Relaxed surfaces of SnC2N4 (Pbcn)

Miller indices refer to the conventional cell with roughly a = 9.6 Å, b = 6.8 Å, c = 5.7 Å. A slab's termination, or an adsorbate's site, needn't be the most stable one. Unless it was free, the lattice is the bulk crystal's, which may come from another functional.

A (010) slab (16 C, 32 N and 8 Sn atoms), relaxed in r2SCAN+rVV10:
56
Lattice="5.7881 0 0 0 9.4476 0 0 0 27.4637" pbc="T T F"
N 2.665 3.49 7.057
N 0.229 5.957 7.057
C 3.126 2.423 7.49
C 5.556 7.025 7.49
N 3.628 1.361 7.744
N 5.054 8.086 7.744
Sn 1.447 4.724 8.018
Sn 4.341 0 9.111
N 0.39 3.555 9.321
N 2.504 5.893 9.321
C 0.394 2.355 9.366
C 2.5 7.092 9.366
N 0.349 1.124 9.491
N 2.545 8.323 9.491
N 3.245 1.093 10.704
N 5.437 8.355 10.704
Sn 1.447 0 11.018
C 3.442 2.268 11.085
C 5.24 7.179 11.085
N 3.6 3.412 11.371
N 5.082 6.035 11.371
N 0.729 1.295 12.488
N 2.165 8.152 12.488
C 0.558 2.44 12.758
Sn 4.341 4.724 12.823
C 2.336 7.007 12.758
N 0.348 3.618 13.119
N 2.546 5.829 13.119
N 3.242 3.618 14.345
N 5.44 5.829 14.345
Sn 1.447 4.724 14.641
C 3.452 2.44 14.706
C 5.23 7.007 14.706
N 3.623 1.295 14.976
N 5.059 8.152 14.976
N 0.706 3.412 16.092
N 2.188 6.035 16.092
Sn 4.341 0 16.445
C 0.548 2.268 16.378
C 2.346 7.179 16.378
N 0.351 1.093 16.759
N 2.543 8.355 16.759
N 3.243 1.124 17.972
N 5.439 8.323 17.972
C 3.288 2.355 18.097
N 3.284 3.555 18.143
N 5.398 5.893 18.143
C 5.394 7.092 18.097
Sn 1.447 0 18.353
Sn 4.341 4.724 19.446
N 0.734 1.361 19.72
N 2.16 8.086 19.72
C 0.232 2.423 19.973
C 2.662 7.025 19.973
N 5.559 3.49 20.406
N 3.123 5.957 20.406
